Relaxed surfaces of ZrSi2 (Cmcm)

Miller indices refer to the conventional cell with roughly a = 3.7 Å, b = 14.7 Å, c = 3.7 Å. A slab's termination, or an adsorbate's site, needn't be the most stable one. Unless it was free, the lattice is the bulk crystal's, which may come from another functional.

A (021) slab with N added as an adsorbate (NSi24Zr12), relaxed in r2SCAN with the first 18 atoms held:
37
Lattice="7.3738 0 0 1.8435 8.289 0 0 0 23.9006" pbc="T T F"
Si 3.687 5.868 6.234
Si 7.374 5.868 6.234
Si 3.687 2.042 6.675
Si 7.374 2.042 6.675
Zr 1.844 7.666 7.304
Zr 5.531 7.666 7.304
Zr 1.844 4.117 7.506
Zr 5.53 4.117 7.506
Si 1.843 1.346 8.161
Si 5.53 1.346 8.161
Si 3.687 6.066 8.544
Si 7.374 6.066 8.544
Si 3.687 3.905 9.516
Si 7.374 3.905 9.516
Si 3.687 0.482 9.904
Si 7.374 0.482 9.904
Zr 1.844 6.05 10.537
Zr 5.531 6.05 10.537
Zr 1.845 2.417 10.895
Zr 5.529 2.419 10.868
Si 3.686 7.982 11.477
Si 7.376 7.983 11.51
Si 7.356 4.549 11.87
Si 3.704 4.55 11.87
Si 3.725 2.381 12.86
Si 7.334 2.386 12.862
Si 1.826 7.12 13.224
Si 5.533 7.101 13.254
Zr 1.843 4.364 13.844
Zr 5.53 4.382 13.908
Zr 1.834 0.764 14.073
Zr 5.534 0.793 14.147
Si 3.671 6.409 14.731
Si 7.383 6.425 14.748
Si 3.593 2.561 15.281
Si 7.464 2.572 15.282
N 1.843 2.712 15.413

A (021) slab with N added as an adsorbate (NSi24Zr12), relaxed in r2SCAN with the first 18 atoms held:
37
Lattice="7.3738 0 0 1.8435 8.289 0 0 0 23.9006" pbc="T T F"
Si 3.687 5.868 6.234
Si 7.374 5.868 6.234
Si 3.687 2.042 6.675
Si 7.374 2.042 6.675
Zr 1.844 7.666 7.304
Zr 5.531 7.666 7.304
Zr 1.844 4.117 7.506
Zr 5.53 4.117 7.506
Si 1.843 1.346 8.161
Si 5.53 1.346 8.161
Si 3.687 6.066 8.544
Si 7.374 6.066 8.544
Si 3.687 3.905 9.516
Si 7.374 3.905 9.516
Si 3.687 0.482 9.904
Si 7.374 0.482 9.904
Zr 1.844 6.05 10.537
Zr 5.531 6.05 10.537
Zr 1.846 2.408 10.872
Zr 5.53 2.413 10.863
Si 7.372 7.99 11.514
Si 3.687 7.979 11.552
Si 7.377 4.548 11.825
Si 3.685 4.53 11.852
Si 3.677 2.39 12.89
Si 7.381 2.398 12.856
Si 1.832 7.142 13.248
Si 5.537 7.151 13.243
Zr 1.813 4.391 13.841
Zr 5.561 4.392 13.836
Zr 5.546 0.851 14.124
Zr 1.833 0.836 14.16
Si 7.364 6.471 14.732
Si 3.694 6.366 14.866
Si 7.382 2.67 15.171
Si 3.684 2.886 15.263
N 3.684 4.671 15.279
